Relaxed surfaces of Rh2O3 (Immm)

Miller indices refer to the conventional cell with roughly a = 3.0 Å, b = 9.0 Å, c = 4.0 Å. A slab's termination, or an adsorbate's site, needn't be the most stable one. Unless it was free, the lattice is the bulk crystal's, which may come from another functional.

A (011) slab (12 O and 8 Rh atoms), relaxed in r2SCAN:
20
Lattice="3.0102 0 0 1.5051 5.1047 0 0 0 27.6888" pbc="T T F"
O 1.505 4.231 7.156
Rh 1.505 0.558 7.35
O 3.01 1.759 7.377
Rh 3.01 3.448 8.447
O 1.505 2.948 9.589
O 3.01 4.933 10.914
Rh 1.505 3.707 11.384
O 3.01 2.347 12.044
Rh 1.505 1.006 12.546
O 1.505 4.901 13.108
O 1.505 1.491 14.58
Rh 3.01 0.281 15.143
O 3.01 4.044 15.645
Rh 1.505 2.685 16.305
O 3.01 1.459 16.775
O 1.505 3.443 18.1
Rh 3.01 2.944 19.242
Rh 3.01 0.73 20.339
O 3.01 4.633 20.312
O 1.505 2.161 20.533

A (031) slab (36 O and 24 Rh atoms), relaxed in r2SCAN:
60
Lattice="3.0102 0 0 0 15.3213 0 0 0 29.171" pbc="T T F"
O 1.505 6.968 7.113
O 1.505 2.547 7.319
O 0 0.009 7.586
Rh 0 6.054 8.024
Rh 0 1.848 8.275
Rh 1.505 14.535 8.606
Rh 1.505 7.957 8.751
O 1.505 5.162 9.157
O 1.505 1.026 9.46
O 0 13.448 9.528
O 0 8.787 9.664
O 1.505 11.05 9.94
O 0 3.09 9.95
Rh 0 4.953 10.645
Rh 0 10.202 10.922
Rh 1.505 12.795 10.851
Rh 1.505 2.349 11.038
O 1.505 4.335 11.828
O 0 12.028 11.936
O 1.505 9.354 12.185
O 0 1.74 12.323
O 0 6.532 12.273
O 1.505 14.169 12.435
Rh 0 8.39 13.238
Rh 1.505 0.668 13.314
Rh 1.505 5.708 13.344
Rh 0 13.313 13.498
O 1.505 7.55 14.288
O 0 15.171 14.37
O 0 4.93 14.616
O 1.505 12.313 14.555
O 1.505 2.073 14.801
O 0 9.694 14.883
Rh 1.505 3.931 15.673
Rh 0 11.535 15.827
Rh 0 1.255 15.857
Rh 1.505 8.854 15.932
O 0 3.074 16.736
O 1.505 0.182 16.848
O 1.505 10.712 16.898
O 0 7.889 16.986
O 1.505 5.216 17.235
O 0 12.909 17.343
Rh 0 14.895 18.133
Rh 1.505 7.042 18.249
Rh 0 4.449 18.32
Rh 1.505 12.291 18.526
O 0 6.194 19.231
O 1.505 14.153 19.221
O 1.505 8.457 19.507
O 1.505 3.795 19.643
O 0 0.897 19.711
O 0 12.082 20.014
Rh 0 9.287 20.42
Rh 0 2.708 20.565
Rh 1.505 0.074 20.896
Rh 1.505 11.19 21.147
O 1.505 1.914 21.585
O 0 14.697 21.852
O 0 10.275 22.058

A (001) slab (18 O and 12 Rh atoms), relaxed in r2SCAN:
30
Lattice="3.0102 0 0 0 9.3764 0 0 0 24.4376" pbc="T T F"
O 0 0 6.084
Rh 1.505 1.267 6.717
Rh 1.505 8.109 6.717
O 0 2.434 7.179
O 0 6.943 7.179
O 1.505 4.688 8.895
Rh 0 3.161 9.021
Rh 0 6.215 9.021
O 1.505 1.873 9.249
O 1.505 7.503 9.249
O 0 0 11.198
Rh 1.505 1.484 11.188
O 0 2.827 11.199
O 0 6.55 11.199
Rh 1.505 7.892 11.188
O 1.505 1.861 13.239
Rh 0 3.204 13.25
O 1.505 4.688 13.239
Rh 0 6.173 13.25
O 1.505 7.515 13.239
O 0 2.815 15.188
O 0 6.561 15.188
Rh 1.505 1.527 15.417
Rh 1.505 7.849 15.417
O 0 0 15.543
O 1.505 2.254 17.259
O 1.505 7.122 17.259
Rh 0 3.421 17.721
Rh 0 5.956 17.721
O 1.505 4.688 18.354

A (150) slab (42 O and 28 Rh atoms), relaxed in r2SCAN:
70
Lattice="8.0781 0 0 -2.0195 8.8663 0 0 0 25.4817" pbc="T T F"
O 6.014 5.538 7.361
Rh 6.007 7.416 7.683
O 3.984 0.628 7.763
Rh 1.972 7.561 7.798
O -0.061 0.549 7.903
O -0.063 7.703 8.032
O 4.002 7.708 8.038
Rh 1.933 0.914 8.109
Rh 6.024 0.926 8.11
O 1.95 2.716 8.821
O 6.062 2.734 8.818
Rh 1.98 4.702 9.089
Rh 6.02 4.735 9.092
O 4.009 4.946 9.505
O -0.043 4.954 9.506
O 1.99 6.674 9.546
O 6.029 6.767 9.583
Rh -0.041 6.982 9.945
Rh 4.001 6.976 9.946
O 0.219 8.84 10.607
O 4.2 8.829 10.614
Rh 1.985 2.042 10.685
Rh 6.024 2.044 10.68
O -0.029 2.307 11.018
O 4.015 2.31 11.018
O 1.984 4.038 11.099
O 6.027 4.026 11.088
Rh -0.029 4.292 11.448
Rh 4.012 4.293 11.449
O 0.191 6.292 11.984
O 4.225 6.293 11.988
Rh 0.031 8.346 12.475
Rh 4.062 8.35 12.479
O 1.999 1.488 12.687
O 6.037 1.494 12.688
O 2.04 8.58 12.795
O 6.08 8.574 12.794
Rh -0.023 1.718 13.003
Rh 4.008 1.722 13.007
O -0.186 3.774 13.493
O 3.848 3.776 13.497
Rh 0.027 5.775 14.033
Rh 4.068 5.775 14.034
O 2.055 6.03 14.383
O 6.09 6.041 14.393
O 0.024 7.758 14.464
O 4.068 7.761 14.464
Rh 2.054 8.026 14.797
Rh 6.093 8.024 14.801
O -0.161 1.239 14.868
O 3.82 1.228 14.875
Rh 0.038 3.091 15.536
Rh 4.08 3.086 15.536
O 6.088 3.301 15.899
O 2.049 3.394 15.935
O 0.03 5.122 15.977
O 4.082 5.114 15.976
Rh 6.097 5.333 16.39
Rh 2.059 5.366 16.393
O 6.056 7.334 16.663
O 2.089 7.352 16.661
Rh 0.035 0.275 17.372
Rh 4.126 0.287 17.372
O 0.037 2.36 17.443
O 4.102 2.365 17.45
O 6.119 0.652 17.579
O 2.075 0.573 17.719
Rh 2.067 2.507 17.683
Rh 6.111 2.652 17.798
O 6.104 4.53 18.121
